Relaxed structures: Fm-3m MgO(100) on Pnma SnS(100)

10 cells of MgO(100) on 5 of SnS(100), with [011] along [011]; the film is strained by +4.7% and −4.3% in the plane and +0.4% along its normal. The learned potential PET-MAD placed the film on the substrate, for up to three pairs of terminations. DFT then relaxed up to 6 Å on each side of the interface, with the rest of the substrate held and the rest of the film rigid, and the same atoms of each slab alone.

The strained slab of Fm-3m MgO(100) alone (90 Mg and 90 O atoms), relaxed in r2SCAN+rVV10:
180
Lattice="3.9622 4.4259 0 -11.8867 8.8518 0 0 0 30.24" pbc="T T F"
Mg -1.444 1.548 6.727
O 0.735 1.77 6.686
Mg -3.821 3.319 6.727
O -1.642 3.54 6.686
Mg 0.537 3.761 6.727
O 2.717 3.983 6.686
Mg -6.198 5.089 6.727
O -4.019 5.31 6.686
Mg -1.84 5.532 6.727
O 0.339 5.753 6.686
Mg -8.576 6.859 6.727
O -6.397 7.081 6.686
Mg -4.217 7.302 6.727
O -2.038 7.523 6.686
Mg -10.953 8.63 6.727
O -8.774 8.851 6.686
Mg -6.595 9.072 6.727
O -4.415 9.294 6.686
Mg -8.972 10.843 6.727
O -6.793 11.064 6.686
O -1.444 1.548 8.816
Mg 0.736 1.77 8.809
O -3.821 3.319 8.816
Mg -1.642 3.54 8.809
O 0.537 3.761 8.816
Mg 2.717 3.983 8.809
O -6.198 5.089 8.816
Mg -4.019 5.311 8.809
O -1.84 5.532 8.816
Mg 0.339 5.753 8.809
O -8.576 6.859 8.816
Mg -6.397 7.081 8.809
O -4.217 7.302 8.816
Mg -2.038 7.523 8.809
O -10.953 8.63 8.816
Mg -8.774 8.851 8.809
O -6.595 9.072 8.816
Mg -4.415 9.294 8.809
O -8.972 10.843 8.816
Mg -6.793 11.064 8.809
Mg -1.444 1.548 10.917
O 0.736 1.77 10.916
Mg -3.821 3.319 10.917
O -1.642 3.54 10.916
Mg 0.537 3.762 10.917
O 2.717 3.983 10.916
Mg -6.198 5.089 10.917
O -4.019 5.311 10.916
Mg -1.84 5.532 10.917
O 0.339 5.753 10.916
Mg -8.576 6.86 10.917
O -6.396 7.081 10.916
Mg -4.217 7.302 10.917
O -2.038 7.524 10.916
Mg -10.953 8.63 10.917
O -8.774 8.851 10.916
Mg -6.595 9.072 10.917
O -4.415 9.294 10.916
Mg -8.972 10.843 10.917
O -6.793 11.064 10.916
O -1.444 1.549 13.02
Mg 0.736 1.77 13.02
O -3.821 3.319 13.02
Mg -1.642 3.54 13.02
O 0.537 3.762 13.02
Mg 2.717 3.983 13.02
O -6.198 5.089 13.02
Mg -4.019 5.311 13.02
O -1.84 5.532 13.02
Mg 0.339 5.753 13.02
O -8.576 6.86 13.02
Mg -6.396 7.081 13.02
O -4.217 7.302 13.02
Mg -2.038 7.524 13.02
O -10.953 8.63 13.02
Mg -8.774 8.851 13.02
O -6.595 9.073 13.02
Mg -4.415 9.294 13.02
O -8.972 10.843 13.02
Mg -6.793 11.064 13.02
Mg -1.444 1.549 15.12
O 0.736 1.77 15.12
Mg -3.821 3.319 15.12
O -1.642 3.54 15.12
Mg 0.537 3.762 15.12
O 2.717 3.983 15.12
Mg -6.198 5.089 15.12
O -4.019 5.311 15.12
Mg -1.84 5.532 15.12
O 0.339 5.753 15.12
Mg -8.576 6.86 15.12
O -6.396 7.081 15.12
Mg -4.217 7.302 15.12
O -2.038 7.524 15.12
Mg -10.953 8.63 15.12
O -8.774 8.851 15.12
Mg -6.595 9.073 15.12
O -4.415 9.294 15.12
Mg -8.972 10.843 15.12
O -6.793 11.064 15.12
O -1.444 1.549 17.22
Mg 0.736 1.77 17.22
O -3.821 3.319 17.22
Mg -1.642 3.54 17.22
O 0.537 3.762 17.22
Mg 2.717 3.983 17.22
O -6.198 5.089 17.22
Mg -4.019 5.311 17.22
O -1.84 5.532 17.22
Mg 0.339 5.753 17.22
O -8.576 6.86 17.22
Mg -6.396 7.081 17.22
O -4.217 7.302 17.22
Mg -2.038 7.524 17.22
O -10.953 8.63 17.22
Mg -8.774 8.851 17.22
O -6.595 9.073 17.22
Mg -4.415 9.294 17.22
O -8.972 10.843 17.22
Mg -6.793 11.064 17.22
Mg -1.448 1.547 19.323
O 0.735 1.769 19.306
Mg -3.826 3.317 19.323
O -1.642 3.539 19.306
Mg 0.533 3.76 19.323
O 2.716 3.982 19.306
Mg -6.203 5.087 19.323
O -4.019 5.309 19.306
Mg -1.845 5.53 19.323
O 0.339 5.752 19.306
Mg -8.581 6.858 19.323
O -6.397 7.08 19.306
Mg -4.222 7.3 19.323
O -2.038 7.522 19.306
Mg -10.958 8.628 19.323
O -8.774 8.85 19.306
Mg -6.599 9.071 19.323
O -4.416 9.293 19.306
Mg -8.977 10.841 19.323
O -6.793 11.063 19.306
O -1.447 1.546 21.401
Mg 0.74 1.768 21.42
O -3.825 3.317 21.401
Mg -1.637 3.538 21.42
O 0.534 3.759 21.401
Mg 2.722 3.981 21.42
O -6.202 5.087 21.401
Mg -4.014 5.309 21.42
O -1.843 5.529 21.401
Mg 0.344 5.751 21.42
O -8.579 6.857 21.401
Mg -6.392 7.079 21.42
O -4.221 7.3 21.401
Mg -2.033 7.522 21.42
O -10.957 8.628 21.401
Mg -8.769 8.85 21.42
O -6.598 9.07 21.401
Mg -4.41 9.292 21.42
O -8.975 10.841 21.401
Mg -6.788 11.062 21.42
Mg -1.443 1.546 23.509
O 0.735 1.768 23.526
Mg -3.82 3.317 23.509
O -1.642 3.538 23.526
Mg 0.538 3.759 23.509
O 2.716 3.981 23.526
Mg -6.197 5.087 23.509
O -4.02 5.308 23.526
Mg -1.839 5.529 23.509
O 0.339 5.751 23.526
Mg -8.575 6.857 23.509
O -6.397 7.079 23.526
Mg -4.216 7.3 23.509
O -2.038 7.521 23.526
Mg -10.952 8.628 23.509
O -8.774 8.849 23.526
Mg -6.594 9.07 23.509
O -4.416 9.292 23.526
Mg -8.971 10.841 23.509
O -6.793 11.062 23.526
